Relaxed surfaces of BaAg9Zn2 (I41/amd)

Miller indices refer to the conventional cell with roughly a = 11.4 Å, c = 7.4 Å. A slab's termination, or an adsorbate's site, needn't be the most stable one. Unless it was free, the lattice is the bulk crystal's, which may come from another functional.

A (110) slab (72 Ag, 8 Ba and 16 Zn atoms), relaxed in RPBE:
96
Lattice="7.5258 0 0 0 16.4271 0 0 0 32.2271" pbc="T T F"
Ba 0.941 14.374 8.101
Ag 4.704 14.374 8.295
Ag 6.044 0.602 8.645
Ag 3.363 11.718 8.645
Ag 6.788 3.329 8.863
Ag 2.619 8.991 8.863
Ag 1.321 1.346 9.278
Ag 4.024 2.594 9.289
Ag 5.383 9.726 9.289
Ag 0.561 10.974 9.278
Zn 5.749 12.337 9.9
Zn 3.658 16.41 9.9
Zn 1.752 3.982 9.967
Zn 0.129 8.339 9.967
Ag 7.105 5.573 10.536
Ag 2.302 6.748 10.536
Ag 3.272 13.685 10.706
Ag 6.135 15.062 10.706
Ag 4.253 4.737 11.142
Ag 5.154 7.583 11.142
Ag 0.459 12.947 11.383
Ag 1.423 15.8 11.383
Ba 6.543 2.045 11.996
Ba 2.864 10.275 11.996
Ag 2.803 2.029 12.067
Ag 6.605 10.292 12.067
Ag 1.431 4.756 12.654
Ag 0.451 7.564 12.654
Ag 5.216 12.967 12.709
Ag 4.191 15.78 12.709
Ag 6.055 5.488 13.334
Ag 3.352 6.832 13.334
Ag 2.341 13.675 13.5
Ag 7.067 15.072 13.5
Zn 3.769 4.076 13.957
Zn 5.638 8.245 13.957
Zn 7.525 12.347 14.122
Zn 1.882 16.401 14.122
Ag 4.217 1.348 14.738
Ag 1.417 2.742 14.667
Ag 0.465 9.578 14.667
Ag 5.19 10.972 14.738
Ag 6.086 3.48 15.387
Ag 3.321 8.84 15.387
Ag 7.092 0.657 15.501
Ag 2.315 11.664 15.501
Ba 0.941 6.16 16.043
Ag 4.704 6.16 16.045
Ag 0.941 14.374 16.182
Ba 4.704 14.374 16.184
Ag 3.329 3.45 16.727
Ag 6.078 8.87 16.727
Ag 2.323 0.627 16.84
Ag 7.084 11.694 16.84
Ag 0.454 2.759 17.489
Ag 1.427 9.562 17.489
Ag 5.179 1.364 17.56
Ag 4.228 10.956 17.56
Zn 5.645 4.133 18.105
Zn 3.762 8.187 18.105
Zn 0.006 0.031 18.27
Zn 1.875 12.289 18.27
Ag 3.304 5.461 18.727
Ag 6.103 6.859 18.727
Ag 7.115 13.701 18.894
Ag 2.293 15.046 18.894
Ag 0.428 4.754 19.518
Ag 1.453 7.567 19.518
Ag 4.214 12.969 19.573
Ag 5.193 15.778 19.573
Ba 2.78 2.062 20.231
Ag 6.565 2.078 20.16
Ag 2.842 10.242 20.16
Ba 6.627 10.259 20.231
Ag 5.186 4.734 20.844
Ag 4.222 7.587 20.844
Ag 1.391 12.951 21.085
Ag 0.49 15.797 21.085
Ag 2.372 5.472 21.521
Ag 7.035 6.849 21.521
Ag 6.065 13.786 21.691
Ag 3.342 14.961 21.691
Zn 5.515 0.125 22.26
Zn 7.421 4.124 22.327
Zn 1.986 8.197 22.327
Zn 3.892 12.195 22.26
Ag 0.262 1.512 22.938
Ag 5.084 2.76 22.949
Ag 4.324 9.56 22.949
Ag 1.62 10.808 22.938
Ag 3.025 0.778 23.364
Ag 6.382 11.543 23.364
Ag 2.281 3.505 23.582
Ag 7.126 8.815 23.582
Ag 0.941 6.16 23.932
Ba 4.704 6.16 24.126

A (110) slab with H added as an adsorbate (72 Ag, 8 Ba, 1 H and 16 Zn atoms), relaxed in RPBE with the first 50 atoms held:
97
Lattice="7.5258 0 0 0 16.4271 0 0 0 32.2271" pbc="T T F"
Ba 0.941 14.374 6.851
Ag 4.704 14.374 7.045
Ag 6.044 0.602 7.395
Ag 3.363 11.718 7.395
Ag 6.788 3.329 7.613
Ag 2.619 8.991 7.613
Ag 1.321 1.346 8.028
Ag 4.024 2.594 8.039
Ag 5.383 9.726 8.039
Ag 0.561 10.974 8.028
Zn 5.749 12.337 8.65
Zn 3.658 16.41 8.65
Zn 1.752 3.982 8.717
Zn 0.129 8.339 8.717
Ag 7.105 5.573 9.286
Ag 2.302 6.748 9.286
Ag 3.272 13.685 9.456
Ag 6.135 15.062 9.456
Ag 4.253 4.737 9.892
Ag 5.154 7.583 9.892
Ag 0.459 12.947 10.133
Ag 1.423 15.8 10.133
Ba 6.543 2.045 10.746
Ba 2.864 10.275 10.746
Ag 2.803 2.029 10.817
Ag 6.605 10.292 10.817
Ag 1.431 4.756 11.404
Ag 0.451 7.564 11.404
Ag 5.216 12.967 11.459
Ag 4.191 15.78 11.459
Ag 6.055 5.488 12.084
Ag 3.352 6.832 12.084
Ag 2.341 13.675 12.25
Ag 7.067 15.072 12.25
Zn 3.769 4.076 12.707
Zn 5.638 8.245 12.707
Zn 7.525 12.347 12.872
Zn 1.882 16.401 12.872
Ag 1.417 2.742 13.417
Ag 0.465 9.578 13.417
Ag 4.217 1.348 13.488
Ag 5.19 10.972 13.488
Ag 6.086 3.48 14.137
Ag 3.321 8.84 14.137
Ag 7.092 0.657 14.251
Ag 2.315 11.664 14.251
Ba 0.941 6.16 14.793
Ag 4.704 6.16 14.795
Ag 0.941 14.374 14.932
Ba 4.704 14.374 14.934
Ag 3.328 3.449 15.492
Ag 6.083 8.886 15.48
Ag 2.331 0.635 15.599
Ag 7.084 11.692 15.599
Ag 0.455 2.751 16.232
Ag 1.43 9.575 16.238
Ag 5.185 1.353 16.316
Ag 4.237 10.971 16.302
Zn 5.646 4.111 16.878
Zn 3.766 8.194 16.856
Zn 0.018 0.031 17.028
Zn 1.878 12.3 17.017
Ag 6.096 6.836 17.45
Ag 3.31 5.449 17.53
Ag 7.117 13.701 17.655
Ag 2.306 15.054 17.659
Ag 1.451 7.553 18.229
Ag 0.437 4.753 18.258
Ag 4.23 12.984 18.314
Ag 5.205 15.771 18.332
Ag 6.576 2.087 18.911
Ag 2.872 10.254 18.873
Ba 2.791 2.055 18.984
Ba 6.627 10.253 18.988
Ag 5.17 4.749 19.633
Ag 4.231 7.577 19.587
Ag 1.4 12.955 19.826
Ag 0.489 15.783 19.827
Ag 7.03 6.88 20.214
Ag 2.313 5.53 20.325
Ag 6.073 13.759 20.447
Ag 3.347 14.96 20.448
Zn 5.522 0.113 21.005
Zn 7.431 4.11 21.032
Zn 1.942 8.211 21.013
Zn 3.884 12.186 20.998
Ag 0.281 1.505 21.672
Ag 5.106 2.753 21.716
Ag 4.31 9.544 21.67
Ag 1.582 10.785 21.652
Ag 3.046 0.783 22.127
Ag 6.36 11.494 22.128
Ag 2.278 3.525 22.346
Ag 7.139 8.776 22.502
Ag 0.87 6.128 22.73
Ba 4.742 6.155 22.926
H 7.212 7.195 23.699

A (110) slab with H added as an adsorbate (72 Ag, 8 Ba, 1 H and 16 Zn atoms), relaxed in RPBE with the first 50 atoms held:
97
Lattice="7.5258 0 0 0 16.4271 0 0 0 32.2271" pbc="T T F"
Ba 0.941 14.374 6.851
Ag 4.704 14.374 7.045
Ag 6.044 0.602 7.395
Ag 3.363 11.718 7.395
Ag 6.788 3.329 7.613
Ag 2.619 8.991 7.613
Ag 1.321 1.346 8.028
Ag 4.024 2.594 8.039
Ag 5.383 9.726 8.039
Ag 0.561 10.974 8.028
Zn 5.749 12.337 8.65
Zn 3.658 16.41 8.65
Zn 1.752 3.982 8.717
Zn 0.129 8.339 8.717
Ag 7.105 5.573 9.286
Ag 2.302 6.748 9.286
Ag 3.272 13.685 9.456
Ag 6.135 15.062 9.456
Ag 4.253 4.737 9.892
Ag 5.154 7.583 9.892
Ag 0.459 12.947 10.133
Ag 1.423 15.8 10.133
Ba 6.543 2.045 10.746
Ba 2.864 10.275 10.746
Ag 2.803 2.029 10.817
Ag 6.605 10.292 10.817
Ag 1.431 4.756 11.404
Ag 0.451 7.564 11.404
Ag 5.216 12.967 11.459
Ag 4.191 15.78 11.459
Ag 6.055 5.488 12.084
Ag 3.352 6.832 12.084
Ag 2.341 13.675 12.25
Ag 7.067 15.072 12.25
Zn 3.769 4.076 12.707
Zn 5.638 8.245 12.707
Zn 7.525 12.347 12.872
Zn 1.882 16.401 12.872
Ag 1.417 2.742 13.417
Ag 0.465 9.578 13.417
Ag 4.217 1.348 13.488
Ag 5.19 10.972 13.488
Ag 6.086 3.48 14.137
Ag 3.321 8.84 14.137
Ag 7.092 0.657 14.251
Ag 2.315 11.664 14.251
Ba 0.941 6.16 14.793
Ag 4.704 6.16 14.795
Ag 0.941 14.374 14.932
Ba 4.704 14.374 14.934
Ag 3.326 3.458 15.491
Ag 6.083 8.87 15.479
Ag 2.329 0.635 15.593
Ag 7.083 11.685 15.592
Ag 0.455 2.751 16.234
Ag 1.43 9.562 16.234
Ag 5.176 1.359 16.307
Ag 4.232 10.957 16.302
Zn 5.646 4.111 16.878
Zn 3.777 8.201 16.878
Zn 0.012 0.02 17.011
Zn 1.873 12.281 17.022
Ag 3.316 5.451 17.536
Ag 6.099 6.841 17.467
Ag 7.116 13.691 17.638
Ag 2.302 15.04 17.635
Ag 0.456 4.759 18.237
Ag 1.466 7.561 18.243
Ag 4.22 12.964 18.306
Ag 5.192 15.767 18.308
Ag 6.576 2.06 18.892
Ag 2.857 10.223 18.896
Ba 2.789 2.053 18.994
Ba 6.629 10.241 18.976
Ag 5.168 4.722 19.634
Ag 4.235 7.563 19.617
Ag 1.381 12.935 19.83
Ag 0.496 15.773 19.806
Ag 7.054 6.814 20.226
Ag 2.322 5.519 20.356
Ag 6.064 13.776 20.42
Ag 3.34 14.939 20.422
Zn 5.539 0.075 20.999
Zn 7.476 4.043 20.968
Zn 3.885 12.189 20.984
Zn 1.995 8.127 21.154
Ag 0.303 1.457 21.682
Ag 5.133 2.706 21.681
Ag 4.309 9.559 21.683
Ag 1.618 10.775 21.65
Ag 3.075 0.729 22.129
Ag 6.373 11.557 22.103
Ag 7.09 8.839 22.222
Ag 2.332 3.451 22.287
Ag 0.826 6.073 22.751
Ba 4.829 6.116 22.984
H 7.249 6.125 24.114

A (110) slab with H added as an adsorbate (72 Ag, 8 Ba, 1 H and 16 Zn atoms), relaxed in RPBE with the first 50 atoms held:
97
Lattice="7.5258 0 0 0 16.4271 0 0 0 32.2271" pbc="T T F"
Ba 0.941 14.374 6.851
Ag 4.704 14.374 7.045
Ag 6.044 0.602 7.395
Ag 3.363 11.718 7.395
Ag 6.788 3.329 7.613
Ag 2.619 8.991 7.613
Ag 1.321 1.346 8.028
Ag 4.024 2.594 8.039
Ag 5.383 9.726 8.039
Ag 0.561 10.974 8.028
Zn 5.749 12.337 8.65
Zn 3.658 16.41 8.65
Zn 1.752 3.982 8.717
Zn 0.129 8.339 8.717
Ag 7.105 5.573 9.286
Ag 2.302 6.748 9.286
Ag 3.272 13.685 9.456
Ag 6.135 15.062 9.456
Ag 4.253 4.737 9.892
Ag 5.154 7.583 9.892
Ag 0.459 12.947 10.133
Ag 1.423 15.8 10.133
Ba 6.543 2.045 10.746
Ba 2.864 10.275 10.746
Ag 2.803 2.029 10.817
Ag 6.605 10.292 10.817
Ag 1.431 4.756 11.404
Ag 0.451 7.564 11.404
Ag 5.216 12.967 11.459
Ag 4.191 15.78 11.459
Ag 6.055 5.488 12.084
Ag 3.352 6.832 12.084
Ag 2.341 13.675 12.25
Ag 7.067 15.072 12.25
Zn 3.769 4.076 12.707
Zn 5.638 8.245 12.707
Zn 7.525 12.347 12.872
Zn 1.882 16.401 12.872
Ag 1.417 2.742 13.417
Ag 0.465 9.578 13.417
Ag 4.217 1.348 13.488
Ag 5.19 10.972 13.488
Ag 6.086 3.48 14.137
Ag 3.321 8.84 14.137
Ag 7.092 0.657 14.251
Ag 2.315 11.664 14.251
Ba 0.941 6.16 14.793
Ag 4.704 6.16 14.795
Ag 0.941 14.374 14.932
Ba 4.704 14.374 14.934
Ag 3.326 3.454 15.485
Ag 6.079 8.865 15.484
Ag 2.322 0.636 15.593
Ag 7.082 11.678 15.589
Ag 0.454 2.764 16.244
Ag 1.421 9.552 16.238
Ag 5.181 1.362 16.308
Ag 4.223 10.945 16.305
Zn 5.636 4.104 16.892
Zn 3.753 8.181 16.868
Zn 0.009 0.028 17.021
Zn 1.875 12.28 17.022
Ag 3.325 5.454 17.512
Ag 6.092 6.842 17.479
Ag 7.118 13.691 17.631
Ag 2.298 15.047 17.639
Ag 0.421 4.752 18.28
Ag 1.436 7.546 18.26
Ag 4.231 12.969 18.301
Ag 5.207 15.77 18.309
Ag 6.543 2.082 18.915
Ag 2.843 10.235 18.9
Ba 2.783 2.062 18.955
Ba 6.625 10.253 18.976
Ag 4.213 7.555 19.603
Ag 5.207 4.696 19.655
Ag 1.387 12.965 19.821
Ag 0.5 15.816 19.833
Ag 2.358 5.457 20.283
Ag 7.021 6.845 20.275
Ag 6.08 13.803 20.425
Ag 3.373 14.944 20.403
Zn 5.48 0.21 20.968
Zn 1.964 8.208 21.042
Zn 3.894 12.213 20.983
Zn 7.465 4.15 21.156
Ag 0.236 1.567 21.659
Ag 4.309 9.58 21.662
Ag 1.609 10.823 21.662
Ag 5.087 2.764 21.923
Ag 2.925 0.718 22.048
Ag 6.367 11.56 22.102
Ag 7.116 8.84 22.323
Ag 2.267 3.527 22.462
Ag 0.93 6.224 22.696
Ba 4.679 6.193 22.945
H 3.998 3.659 23.224

A (110) slab with H added as an adsorbate (72 Ag, 8 Ba, 1 H and 16 Zn atoms), relaxed in RPBE with the first 50 atoms held:
97
Lattice="7.5258 0 0 0 16.4271 0 0 0 32.2271" pbc="T T F"
Ba 0.941 14.374 6.851
Ag 4.704 14.374 7.045
Ag 6.044 0.602 7.395
Ag 3.363 11.718 7.395
Ag 6.788 3.329 7.613
Ag 2.619 8.991 7.613
Ag 1.321 1.346 8.028
Ag 4.024 2.594 8.039
Ag 5.383 9.726 8.039
Ag 0.561 10.974 8.028
Zn 5.749 12.337 8.65
Zn 3.658 16.41 8.65
Zn 1.752 3.982 8.717
Zn 0.129 8.339 8.717
Ag 7.105 5.573 9.286
Ag 2.302 6.748 9.286
Ag 3.272 13.685 9.456
Ag 6.135 15.062 9.456
Ag 4.253 4.737 9.892
Ag 5.154 7.583 9.892
Ag 0.459 12.947 10.133
Ag 1.423 15.8 10.133
Ba 6.543 2.045 10.746
Ba 2.864 10.275 10.746
Ag 2.803 2.029 10.817
Ag 6.605 10.292 10.817
Ag 1.431 4.756 11.404
Ag 0.451 7.564 11.404
Ag 5.216 12.967 11.459
Ag 4.191 15.78 11.459
Ag 6.055 5.488 12.084
Ag 3.352 6.832 12.084
Ag 2.341 13.675 12.25
Ag 7.067 15.072 12.25
Zn 3.769 4.076 12.707
Zn 5.638 8.245 12.707
Zn 7.525 12.347 12.872
Zn 1.882 16.401 12.872
Ag 1.417 2.742 13.417
Ag 0.465 9.578 13.417
Ag 4.217 1.348 13.488
Ag 5.19 10.972 13.488
Ag 6.086 3.48 14.137
Ag 3.321 8.84 14.137
Ag 7.092 0.657 14.251
Ag 2.315 11.664 14.251
Ba 0.941 6.16 14.793
Ag 4.704 6.16 14.795
Ag 0.941 14.374 14.932
Ba 4.704 14.374 14.934
Ag 3.323 3.448 15.49
Ag 6.084 8.873 15.49
Ag 2.325 0.635 15.598
Ag 7.082 11.685 15.598
Ag 0.448 2.747 16.236
Ag 1.434 9.573 16.236
Ag 5.175 1.357 16.307
Ag 4.232 10.963 16.307
Zn 5.638 4.12 16.875
Zn 3.77 8.201 16.875
Zn 0.01 0.028 17.023
Zn 1.872 12.293 17.023
Ag 3.313 5.464 17.506
Ag 6.094 6.856 17.506
Ag 7.111 13.698 17.647
Ag 2.296 15.049 17.647
Ag 0.436 4.758 18.236
Ag 1.445 7.562 18.236
Ag 4.218 12.974 18.312
Ag 5.189 15.773 18.312
Ag 6.555 2.079 18.899
Ag 2.853 10.242 18.899
Ba 2.782 2.069 19.005
Ba 6.625 10.252 19.005
Ag 5.17 4.738 19.632
Ag 4.237 7.582 19.632
Ag 1.38 12.957 19.833
Ag 0.501 15.791 19.833
Ag 2.331 5.523 20.293
Ag 7.076 6.797 20.293
Ag 6.064 13.791 20.431
Ag 3.343 14.956 20.431
Zn 5.527 0.107 20.998
Zn 3.88 12.213 20.998
Zn 7.448 4.119 21.056
Zn 1.959 8.202 21.056
Ag 0.282 1.504 21.677
Ag 5.12 2.741 21.712
Ag 4.287 9.579 21.712
Ag 1.599 10.817 21.677
Ag 3.054 0.746 22.145
Ag 6.353 11.574 22.145
Ag 2.326 3.475 22.27
Ag 7.081 8.845 22.27
Ag 0.941 6.16 22.771
Ba 4.704 6.16 22.975
H 0.941 6.16 24.465
